Relaxed structures from a DFT study of Ti at the coincidence interface of Mo(110) with N-terminated wurtzite AlN(000-1)

They can include metastable forms and reference structures, such as a clean host or a free molecule. Learned potentials proposed many of the starting structures, and made any amorphous part.

A periodic cell (Al40Mo71N40Ti), relaxed in r2SCAN with the first 32 atoms held:
152
Lattice="-2.7286 7.7175 0 -10.9142 0 0 -1.0442 -0.6612 23.7837" pbc="T T T"
N -10.884 4.419 20.343
N -5.427 4.419 20.343
N -8.123 -0.19 20.369
N -2.667 -0.19 20.369
N -10.875 1.337 20.422
N -5.418 1.337 20.422
N -8.164 2.907 20.392
N -2.707 2.907 20.392
N -13.583 5.993 20.377
N -8.126 5.993 20.377
Al -9.059 1.349 21.027
Al -3.602 1.349 21.027
Al -11.819 2.879 21.017
Al -6.362 2.879 21.017
Al -9.093 4.477 21.002
Al -3.636 4.477 21.002
Al -11.752 5.965 21.004
Al -6.295 5.965 21.004
Al -11.789 -0.212 21.061
Al -6.333 -0.212 21.061
Mo -10.664 1.088 23.52
Mo -5.207 1.088 23.52
Mo -7.94 1.014 23.633
Mo -2.483 1.014 23.633
Mo -8.805 3.602 23.628
Mo -3.348 3.602 23.628
Mo -9.786 6.134 23.608
Mo -4.329 6.134 23.608
Mo -11.526 3.683 23.651
Mo -6.069 3.683 23.651
Mo -12.526 6.201 23.652
Mo -7.07 6.201 23.652
Mo -10.527 0.436 2.019
Mo -7.809 0.432 1.994
Mo -5.073 0.436 2.015
Mo -2.355 0.432 1.999
Mo -11.419 2.989 2.006
Mo -8.708 2.986 2.015
Mo -5.96 2.992 2.009
Mo -3.252 2.987 2.017
Mo -12.351 5.565 2.031
Mo -9.609 5.58 2.038
Mo -6.894 5.566 2.029
Mo -4.149 5.582 2.035
Mo -9.612 1.707 4.238
Mo -4.153 1.713 4.246
Mo -1.429 1.713 4.248
Mo -7.797 4.283 4.244
Mo -2.34 4.285 4.243
Mo -8.712 6.864 4.243
Mo -5.983 6.862 4.249
Mo -3.259 6.863 4.241
Mo -6.889 1.712 4.252
Mo -10.52 4.278 4.254
Mo -5.069 4.283 4.253
Mo -11.441 6.856 4.255
Mo -10.525 0.431 6.48
Mo -7.796 0.427 6.48
Mo -5.073 0.426 6.486
Mo -2.344 0.424 6.475
Mo -11.442 2.999 6.459
Mo -8.703 2.997 6.485
Mo -5.983 3 6.456
Mo -3.251 2.992 6.467
Mo -12.344 5.574 6.453
Mo -9.62 5.569 6.48
Mo -6.891 5.569 6.468
Mo -4.16 5.57 6.483
Mo -9.642 1.718 8.693
Mo -6.921 1.702 8.728
Mo -4.18 1.72 8.693
Mo -1.459 1.688 8.717
Mo -10.512 4.294 8.69
Mo -7.794 4.278 8.684
Mo -5.066 4.294 8.691
Ti -2.338 4.275 8.672
Mo -8.687 6.844 8.71
Mo -11.424 6.864 8.728
Mo -5.963 6.867 8.726
Mo -3.238 6.861 8.697
Mo -10.594 0.397 10.891
Mo -5.141 0.384 10.883
Mo -7.745 0.465 10.864
Mo -2.29 0.457 10.871
Mo -11.553 3.004 10.907
Mo -8.845 2.978 10.897
Mo -6.084 3 10.904
Mo -3.382 2.951 10.91
Mo -9.562 5.487 10.893
Mo -4.087 5.483 10.881
Mo -12.212 5.599 10.883
Mo -6.741 5.596 10.886
N -6.367 -0.167 12.825
N -0.91 -0.164 12.827
N -9.032 1.348 12.755
N -3.571 1.348 12.757
N -9.082 4.416 12.875
N -3.622 4.416 12.873
N -11.772 2.906 13.031
N -6.315 2.903 13.029
N -11.828 5.962 13.01
N -6.376 5.958 13.011
Al -8.168 -0.208 13.503
Al -2.711 -0.212 13.504
Al -10.867 1.368 13.492
Al -5.408 1.366 13.49
Al -8.108 2.897 13.528
Al -2.65 2.899 13.533
Al -10.876 4.438 13.527
Al -5.417 4.436 13.524
Al -13.629 5.977 13.481
Al -8.174 5.976 13.485
N -8.141 -0.175 15.387
N -2.684 -0.176 15.387
N -10.85 1.338 15.383
N -5.392 1.337 15.381
N -8.151 2.892 15.405
N -2.694 2.892 15.408
N -10.863 4.442 15.427
N -5.405 4.441 15.425
N -13.623 5.987 15.382
N -8.167 5.987 15.384
Al -6.335 -0.189 15.995
Al -0.878 -0.189 15.994
Al -9.064 1.353 16.015
Al -3.607 1.352 16.016
Al -11.785 2.888 15.988
Al -6.328 2.887 15.986
Al -9.067 4.444 16.008
Al -3.61 4.445 16.007
Al -11.803 5.987 15.975
Al -6.346 5.986 15.975
N -11.797 -0.187 17.88
N -6.34 -0.187 17.88
N -9.078 1.354 17.901
N -3.621 1.354 17.901
N -11.805 2.879 17.885
N -6.348 2.879 17.884
N -9.066 4.444 17.891
N -3.609 4.445 17.891
N -11.802 5.99 17.869
N -6.345 5.99 17.868
Al -8.143 -0.192 18.485
Al -2.686 -0.192 18.485
Al -10.881 1.344 18.509
Al -5.424 1.344 18.509
Al -8.155 2.901 18.497
Al -2.699 2.901 18.497
Al -10.885 4.435 18.462
Al -5.428 4.435 18.462
Al -13.601 5.991 18.487
Al -8.143 5.991 18.487

A slab (Al40Mo72N40Ti, net moment 2.3 μB), relaxed in r2SCAN with the first 32 atoms held:
153
Lattice="-2.7286 7.7175 0 -10.9142 0 0 0 0 34.56" pbc="T T F"
N -8.164 2.907 13.831
N -2.707 2.907 13.831
N -10.884 4.419 13.782
N -5.427 4.419 13.782
N -8.126 5.993 13.817
N -2.669 5.993 13.817
N -10.852 7.528 13.809
N -5.396 7.528 13.809
N -10.875 1.337 13.861
N -5.418 1.337 13.861
Al -9.093 4.477 14.441
Al -3.636 4.477 14.441
Al -11.752 5.965 14.443
Al -6.295 5.965 14.443
Al -9.059 1.349 14.467
Al -3.602 1.349 14.467
Al -11.819 2.879 14.457
Al -6.362 2.879 14.457
Al -9.062 7.506 14.5
Al -3.604 7.506 14.5
Mo -10.664 1.088 16.959
Mo -5.207 1.088 16.959
Mo -9.786 6.134 17.048
Mo -4.329 6.134 17.048
Mo -7.94 1.014 17.072
Mo -2.483 1.014 17.072
Mo -8.805 3.602 17.067
Mo -3.348 3.602 17.067
Mo -11.526 3.683 17.09
Mo -6.069 3.683 17.09
Mo -12.526 6.201 17.091
Mo -7.07 6.201 17.091
Ti -9.987 2.91 5.422
N -9.167 1.513 6.321
N -11.625 2.912 6.329
N -9.167 4.319 6.327
N -6.323 2.876 6.494
N -3.575 4.424 6.534
N -11.836 6.056 6.507
N -9.105 7.516 6.482
N -3.65 7.514 6.498
N -3.586 1.34 6.596
N -6.38 5.925 6.609
Al -5.471 1.329 6.897
Al -2.646 2.931 6.908
Al -5.364 4.348 6.923
Al -8.237 5.994 6.891
Al -2.709 6.001 6.884
Al -10.882 7.544 6.869
Al -5.378 7.481 6.969
Al -10.957 1.215 7.074
Al -7.998 2.908 7.06
Al -10.976 4.612 7.066
N -8.163 5.938 8.836
N -5.386 1.347 8.88
N -10.868 1.361 8.928
N -8.158 2.899 8.919
N -2.637 2.872 8.852
N -10.873 4.445 8.924
N -5.413 4.439 8.898
N -2.691 5.986 8.907
N -5.443 7.511 8.903
N -10.892 7.585 8.857
Al -3.605 1.349 9.429
Al -6.314 2.883 9.411
Al -3.593 4.439 9.376
Al -11.814 6.032 9.4
Al -6.356 5.962 9.421
Al -9.069 7.529 9.352
Al -3.624 7.501 9.424
Al -9.067 1.358 9.479
Al -11.79 2.895 9.477
Al -9.069 4.439 9.468
N -6.351 2.878 11.349
N -3.611 4.433 11.331
N -11.794 5.996 11.336
N -6.351 5.981 11.342
N -9.067 7.521 11.312
N -3.618 7.53 11.348
N -9.08 1.358 11.383
N -3.615 1.357 11.358
N -11.807 2.887 11.377
N -9.073 4.445 11.364
Al -10.885 1.339 11.925
Al -5.424 1.337 11.894
Al -8.152 2.903 11.915
Al -2.707 2.902 11.912
Al -10.889 4.446 11.889
Al -5.423 4.428 11.869
Al -8.147 5.995 11.9
Al -2.689 5.984 11.878
Al -10.861 7.527 11.893
Al -5.418 7.524 11.893
Mo -9.752 2.329 19.231
Mo -7.005 2.326 19.226
Mo -4.294 2.329 19.231
Mo -1.548 2.326 19.226
Mo -7.939 4.907 19.246
Mo -2.482 4.907 19.246
Mo -11.582 7.488 19.214
Mo -8.84 7.492 19.232
Mo -6.125 7.489 19.214
Mo -3.383 7.492 19.232
Mo -10.651 4.918 19.254
Mo -5.194 4.918 19.254
Mo -10.658 1.05 21.461
Mo -5.201 1.05 21.461
Mo -7.93 1.052 21.461
Mo -2.473 1.052 21.461
Mo -11.569 3.624 21.467
Mo -8.837 3.618 21.464
Mo -6.112 3.624 21.467
Mo -3.38 3.618 21.464
Mo -12.481 6.197 21.467
Mo -9.754 6.201 21.463
Mo -7.024 6.197 21.467
Mo -4.296 6.201 21.463
Mo -9.748 2.339 23.698
Mo -7.021 2.336 23.695
Mo -4.291 2.339 23.698
Mo -1.564 2.336 23.695
Mo -10.659 4.908 23.699
Mo -7.932 4.913 23.697
Mo -5.202 4.908 23.699
Mo -2.474 4.913 23.697
Mo -11.569 7.484 23.696
Mo -8.842 7.484 23.696
Mo -6.112 7.484 23.696
Mo -3.385 7.484 23.696
Mo -10.66 1.052 25.938
Mo -7.931 1.051 25.939
Mo -5.203 1.052 25.938
Mo -2.474 1.051 25.939
Mo -11.569 3.626 25.938
Mo -8.84 3.622 25.939
Mo -6.112 3.626 25.938
Mo -3.383 3.622 25.938
Mo -12.479 6.196 25.937
Mo -9.75 6.197 25.939
Mo -7.022 6.196 25.937
Mo -4.293 6.197 25.939
Mo -9.751 2.34 28.063
Mo -7.021 2.338 28.063
Mo -4.293 2.34 28.063
Mo -1.564 2.338 28.063
Mo -10.659 4.909 28.063
Mo -7.931 4.911 28.064
Mo -5.202 4.909 28.063
Mo -2.474 4.911 28.064
Mo -11.57 7.483 28.063
Mo -8.84 7.481 28.063
Mo -6.113 7.483 28.063
Mo -3.383 7.481 28.063

A slab (Al40Mo71N40Ti, net moment 6.3 μB), relaxed in r2SCAN with the first 32 atoms held:
152
Lattice="-2.7286 7.7175 0 -10.9142 0 0 0 0 34.56" pbc="T T F"
N -8.164 2.907 13.831
N -2.707 2.907 13.831
N -10.884 4.419 13.782
N -5.427 4.419 13.782
N -8.126 5.993 13.817
N -2.669 5.993 13.817
N -10.852 7.528 13.809
N -5.396 7.528 13.809
N -10.875 1.337 13.861
N -5.418 1.337 13.861
Al -9.093 4.477 14.441
Al -3.636 4.477 14.441
Al -11.752 5.965 14.443
Al -6.295 5.965 14.443
Al -9.059 1.349 14.467
Al -3.602 1.349 14.467
Al -11.819 2.879 14.457
Al -6.362 2.879 14.457
Al -9.062 7.506 14.5
Al -3.604 7.506 14.5
Mo -10.664 1.088 16.959
Mo -5.207 1.088 16.959
Mo -9.786 6.134 17.048
Mo -4.329 6.134 17.048
Mo -7.94 1.014 17.072
Mo -2.483 1.014 17.072
Mo -8.805 3.602 17.067
Mo -3.348 3.602 17.067
Mo -11.526 3.683 17.09
Mo -6.069 3.683 17.09
Mo -12.526 6.201 17.091
Mo -7.07 6.201 17.091
N -11.808 2.896 6.503
N -6.351 2.896 6.503
N -9.079 7.529 6.499
N -3.622 7.529 6.499
N -9.083 1.353 6.619
N -3.626 1.353 6.619
N -9.078 4.442 6.627
N -3.621 4.442 6.627
N -11.805 5.981 6.627
N -6.347 5.981 6.627
Al -10.947 1.353 6.898
Al -5.49 1.353 6.898
Al -8.089 2.896 6.956
Al -2.632 2.896 6.956
Al -10.915 4.377 6.963
Al -5.458 4.377 6.963
Al -8.186 6.047 6.955
Al -2.729 6.047 6.955
Al -10.816 7.528 6.953
Al -5.359 7.528 6.953
N -10.86 1.353 8.888
N -5.403 1.353 8.888
N -8.159 2.894 8.901
N -2.701 2.894 8.901
N -10.865 4.452 8.907
N -5.407 4.452 8.907
N -8.134 5.968 8.896
N -2.677 5.968 8.896
N -10.886 7.531 8.899
N -5.428 7.531 8.899
Al -9.081 1.353 9.441
Al -3.623 1.353 9.441
Al -11.793 2.887 9.399
Al -6.336 2.887 9.399
Al -9.064 4.439 9.443
Al -3.607 4.439 9.443
Al -11.794 5.987 9.441
Al -6.337 5.987 9.441
Al -9.06 7.531 9.393
Al -3.603 7.531 9.393
N -11.809 2.884 11.345
N -6.352 2.884 11.345
N -9.069 7.527 11.332
N -3.612 7.527 11.333
N -9.077 1.354 11.368
N -3.62 1.354 11.368
N -9.072 4.445 11.358
N -3.615 4.445 11.358
N -11.799 5.987 11.354
N -6.342 5.987 11.354
Al -10.883 1.344 11.901
Al -5.426 1.344 11.901
Al -8.156 2.901 11.903
Al -2.699 2.901 11.903
Al -10.887 4.431 11.88
Al -5.429 4.431 11.88
Al -8.147 5.992 11.896
Al -2.69 5.992 11.896
Al -10.867 7.529 11.894
Al -5.41 7.529 11.895
Mo -9.751 2.328 19.229
Mo -7.006 2.326 19.227
Mo -4.295 2.329 19.229
Mo -1.546 2.328 19.224
Mo -7.939 4.908 19.248
Mo -2.484 4.906 19.244
Mo -11.583 7.487 19.215
Mo -8.84 7.492 19.231
Mo -6.125 7.491 19.215
Mo -3.383 7.492 19.231
Mo -10.651 4.918 19.251
Mo -5.195 4.919 19.251
Mo -10.659 1.05 21.46
Mo -5.201 1.049 21.464
Mo -7.93 1.053 21.461
Mo -2.478 1.051 21.46
Mo -11.57 3.622 21.462
Mo -8.841 3.62 21.466
Mo -6.109 3.622 21.469
Mo -3.38 3.62 21.46
Mo -12.477 6.199 21.467
Mo -9.754 6.202 21.466
Mo -7.025 6.197 21.467
Mo -4.296 6.201 21.462
Mo -9.747 2.341 23.697
Mo -7.024 2.337 23.691
Mo -4.295 2.333 23.705
Mo -1.564 2.34 23.694
Mo -10.657 4.914 23.706
Mo -7.929 4.913 23.694
Mo -5.204 4.906 23.699
Mo -2.475 4.91 23.696
Mo -11.572 7.485 23.695
Mo -8.842 7.484 23.693
Mo -6.11 7.483 23.695
Mo -3.385 7.484 23.689
Mo -2.471 1.049 25.936
Mo -10.663 1.055 25.926
Mo -5.204 1.059 25.928
Mo -11.572 3.622 25.933
Mo -8.84 3.619 25.932
Mo -6.114 3.63 25.932
Mo -3.381 3.627 25.933
Mo -12.483 6.199 25.934
Mo -9.75 6.19 25.928
Mo -7.036 6.206 25.95
Mo -4.291 6.194 25.926
Mo -7.918 1.042 25.952
Mo -3.384 7.481 28.05
Mo -9.77 2.335 28.061
Mo -4.316 2.328 28.052
Mo -1.552 2.346 28.056
Mo -7.029 2.373 28.06
Mo -10.637 4.922 28.052
Mo -7.925 4.877 28.059
Mo -5.183 4.915 28.06
Mo -2.486 4.903 28.056
Mo -11.604 7.485 28.056
Mo -6.079 7.481 28.056
Ti -8.841 7.483 28.162

A slab (Al40Mo71N40Ti, net moment 2.4 μB), relaxed in r2SCAN with the first 32 atoms held:
152
Lattice="-2.7286 7.7175 0 -10.9142 0 0 0 0 34.56" pbc="T T F"
N -8.164 2.907 13.831
N -2.707 2.907 13.831
N -10.884 4.419 13.782
N -5.427 4.419 13.782
N -8.126 5.993 13.817
N -2.669 5.993 13.817
N -10.852 7.528 13.809
N -5.396 7.528 13.809
N -10.875 1.337 13.861
N -5.418 1.337 13.861
Al -9.093 4.477 14.441
Al -3.636 4.477 14.441
Al -11.752 5.965 14.443
Al -6.295 5.965 14.443
Al -9.059 1.349 14.467
Al -3.602 1.349 14.467
Al -11.819 2.879 14.457
Al -6.362 2.879 14.457
Al -9.062 7.506 14.5
Al -3.604 7.506 14.5
Mo -10.664 1.088 16.959
Mo -5.207 1.088 16.959
Mo -9.786 6.134 17.048
Mo -4.329 6.134 17.048
Mo -7.94 1.014 17.072
Mo -2.483 1.014 17.072
Mo -8.805 3.602 17.067
Mo -3.348 3.602 17.067
Mo -11.526 3.683 17.09
Mo -6.069 3.683 17.09
Mo -12.526 6.201 17.091
Mo -7.07 6.201 17.091
Ti -7.25 7.54 5.417
N -3.709 1.224 6.314
N -6.437 6.142 6.322
N -8.904 7.545 6.326
N -11.836 2.847 6.546
N -6.377 2.966 6.488
N -9.109 4.427 6.508
N -3.647 4.428 6.507
N -3.59 7.505 6.494
N -9.032 1.337 6.592
N -11.767 5.967 6.593
Al -10.909 1.313 6.922
Al -2.713 2.919 6.88
Al -8.138 2.961 6.923
Al -10.863 4.347 6.935
Al -5.424 4.452 6.873
Al -2.736 5.962 6.906
Al -10.791 7.513 6.92
Al -5.503 1.532 7.058
Al -8.231 5.85 7.071
Al -5.267 7.54 7.057
N -2.721 2.851 8.849
N -10.828 7.523 8.843
N -10.844 1.345 8.892
N -5.413 1.361 8.913
N -8.153 2.885 8.906
N -10.894 4.434 8.904
N -5.445 4.489 8.86
N -8.141 5.997 8.925
N -2.659 5.975 8.883
N -5.425 7.534 8.916
Al -9.058 1.351 9.429
Al -11.816 2.875 9.381
Al -6.354 2.934 9.413
Al -9.089 4.419 9.419
Al -3.616 4.436 9.352
Al -11.79 5.977 9.419
Al -3.575 7.518 9.407
Al -3.614 1.355 9.474
Al -6.336 5.992 9.471
Al -9.053 7.538 9.472
N -11.816 2.878 11.338
N -6.347 2.892 11.349
N -9.075 4.444 11.347
N -3.616 4.44 11.316
N -11.792 5.994 11.341
N -3.611 7.525 11.337
N -9.071 1.345 11.359
N -3.624 1.352 11.378
N -6.343 5.991 11.366
N -9.069 7.533 11.362
Al -10.882 1.344 11.898
Al -5.426 1.355 11.924
Al -8.158 2.901 11.897
Al -2.702 2.908 11.899
Al -10.89 4.427 11.87
Al -5.418 4.434 11.88
Al -8.149 5.984 11.908
Al -2.688 5.983 11.88
Al -10.874 7.527 11.912
Al -5.405 7.53 11.906
Mo -9.751 2.327 19.23
Mo -7.004 2.328 19.229
Mo -4.294 2.329 19.23
Mo -1.546 2.327 19.227
Mo -7.941 4.906 19.25
Mo -2.484 4.907 19.247
Mo -11.581 7.487 19.215
Mo -8.84 7.492 19.232
Mo -6.127 7.49 19.215
Mo -3.384 7.492 19.237
Mo -10.653 4.918 19.252
Mo -5.196 4.92 19.252
Mo -10.656 1.047 21.459
Mo -7.929 1.05 21.46
Mo -5.203 1.048 21.468
Mo -2.48 1.057 21.466
Mo -11.568 3.621 21.459
Mo -8.843 3.622 21.468
Mo -6.107 3.62 21.471
Mo -3.383 3.622 21.456
Mo -12.476 6.192 21.472
Mo -9.753 6.203 21.47
Mo -7.026 6.2 21.467
Mo -4.3 6.204 21.461
Mo -9.747 2.341 23.698
Mo -7.025 2.335 23.691
Mo -4.298 2.326 23.713
Mo -1.564 2.34 23.68
Mo -10.655 4.92 23.714
Mo -7.929 4.914 23.694
Mo -5.205 4.905 23.699
Mo -2.476 4.91 23.683
Mo -11.568 7.487 23.698
Mo -8.843 7.483 23.71
Mo -6.114 7.481 23.698
Mo -3.385 7.484 23.682
Mo -7.909 1.034 25.946
Mo -2.46 1.043 25.941
Mo -10.663 1.055 25.917
Mo -11.566 3.634 25.941
Mo -8.83 3.619 25.917
Mo -6.124 3.629 25.917
Mo -3.388 3.614 25.94
Mo -12.495 6.204 25.938
Mo -7.046 6.214 25.944
Mo -4.292 6.193 25.918
Mo -5.216 1.054 25.951
Mo -9.739 6.195 25.954
Mo -4.279 2.387 28.007
Mo -10.677 4.861 28.007
Mo -11.632 7.454 28.015
Mo -6.055 7.514 28.013
Mo -9.744 2.296 28.056
Mo -1.528 2.336 28.052
Mo -7.087 2.434 28.055
Mo -7.868 4.813 28.055
Mo -2.513 4.912 28.053
Mo -5.21 4.952 28.055
Mo -3.383 7.481 28.068

A slab (Al40Mo71N40Ti, net moment 6.3 μB), relaxed in r2SCAN with the first 32 atoms held:
152
Lattice="-2.7286 7.7175 0 -10.9142 0 0 0 0 34.56" pbc="T T F"
N -8.164 2.907 13.831
N -2.707 2.907 13.831
N -10.884 4.419 13.782
N -5.427 4.419 13.782
N -8.126 5.993 13.817
N -2.669 5.993 13.817
N -10.852 7.528 13.809
N -5.396 7.528 13.809
N -10.875 1.337 13.861
N -5.418 1.337 13.861
Al -9.093 4.477 14.441
Al -3.636 4.477 14.441
Al -11.752 5.965 14.443
Al -6.295 5.965 14.443
Al -9.059 1.349 14.467
Al -3.602 1.349 14.467
Al -11.819 2.879 14.457
Al -6.362 2.879 14.457
Al -9.062 7.506 14.5
Al -3.604 7.506 14.5
Mo -10.664 1.088 16.959
Mo -5.207 1.088 16.959
Mo -9.786 6.134 17.048
Mo -4.329 6.134 17.048
Mo -7.94 1.014 17.072
Mo -2.483 1.014 17.072
Mo -8.805 3.602 17.067
Mo -3.348 3.602 17.067
Mo -11.526 3.683 17.09
Mo -6.069 3.683 17.09
Mo -12.526 6.201 17.091
Mo -7.07 6.201 17.091
N -11.808 2.896 6.504
N -6.351 2.896 6.503
N -9.079 7.529 6.501
N -3.622 7.529 6.5
N -9.083 1.353 6.619
N -3.626 1.353 6.619
N -9.078 4.442 6.627
N -3.621 4.442 6.627
N -11.805 5.981 6.627
N -6.347 5.981 6.627
Al -10.947 1.353 6.898
Al -5.49 1.354 6.898
Al -8.089 2.896 6.956
Al -2.632 2.896 6.956
Al -10.915 4.377 6.964
Al -5.458 4.377 6.963
Al -8.185 6.047 6.956
Al -2.728 6.047 6.955
Al -10.817 7.528 6.954
Al -5.359 7.528 6.953
N -10.861 1.353 8.888
N -5.404 1.353 8.888
N -8.159 2.894 8.901
N -2.701 2.894 8.902
N -10.865 4.452 8.907
N -5.407 4.452 8.907
N -8.134 5.968 8.897
N -2.677 5.968 8.897
N -10.886 7.531 8.9
N -5.429 7.531 8.899
Al -9.081 1.353 9.441
Al -3.624 1.353 9.441
Al -11.793 2.887 9.399
Al -6.336 2.887 9.399
Al -9.064 4.439 9.443
Al -3.607 4.439 9.443
Al -11.794 5.987 9.441
Al -6.337 5.987 9.441
Al -9.06 7.531 9.393
Al -3.603 7.531 9.393
N -11.809 2.884 11.345
N -6.352 2.884 11.345
N -9.069 7.527 11.333
N -3.612 7.527 11.333
N -9.077 1.354 11.368
N -3.62 1.354 11.368
N -9.072 4.445 11.358
N -3.615 4.445 11.358
N -11.799 5.987 11.354
N -6.342 5.987 11.354
Al -10.883 1.344 11.901
Al -5.426 1.344 11.902
Al -8.156 2.901 11.903
Al -2.699 2.901 11.903
Al -10.887 4.431 11.88
Al -5.429 4.431 11.88
Al -8.147 5.992 11.896
Al -2.69 5.992 11.896
Al -10.867 7.529 11.895
Al -5.41 7.529 11.895
Mo -9.752 2.329 19.23
Mo -7.006 2.327 19.225
Mo -4.294 2.328 19.232
Mo -1.55 2.325 19.226
Mo -7.941 4.909 19.247
Mo -2.482 4.908 19.243
Mo -11.581 7.489 19.214
Mo -8.84 7.492 19.233
Mo -6.125 7.488 19.213
Mo -3.383 7.492 19.23
Mo -10.652 4.917 19.25
Mo -5.193 4.916 19.254
Mo -10.658 1.05 21.459
Mo -5.201 1.049 21.46
Mo -2.472 1.05 21.461
Mo -7.932 1.054 21.461
Mo -11.57 3.625 21.467
Mo -8.839 3.62 21.463
Mo -6.114 3.624 21.465
Mo -3.381 3.615 21.469
Mo -12.479 6.196 21.467
Mo -9.753 6.204 21.468
Mo -7.021 6.197 21.465
Mo -4.295 6.198 21.462
Mo -9.752 2.341 23.695
Mo -7.021 2.338 23.697
Mo -4.293 2.343 23.687
Mo -1.562 2.334 23.695
Mo -10.66 4.907 23.699
Mo -7.934 4.912 23.692
Mo -5.2 4.909 23.694
Mo -2.474 4.914 23.698
Mo -11.571 7.485 23.697
Mo -8.841 7.479 23.686
Mo -6.112 7.481 23.698
Mo -3.381 7.481 23.694
Mo -10.66 1.051 25.943
Mo -7.935 1.051 25.932
Ti -5.203 1.052 25.92
Mo -2.469 1.052 25.932
Mo -11.57 3.626 25.937
Mo -8.845 3.62 25.94
Mo -6.114 3.643 25.935
Mo -3.391 3.617 25.935
Mo -12.479 6.195 25.936
Mo -9.742 6.202 25.935
Mo -7.021 6.179 25.934
Mo -4.287 6.199 25.94
Mo -7.002 2.329 28.043
Mo -6.133 7.492 28.042
Mo -9.755 2.342 28.063
Mo -1.573 2.34 28.059
Mo -4.289 2.355 28.075
Mo -10.659 4.907 28.062
Mo -7.94 4.915 28.068
Mo -5.194 4.905 28.067
Mo -2.475 4.913 28.063
Mo -11.56 7.48 28.059
Mo -8.845 7.466 28.076
Mo -3.379 7.479 28.062
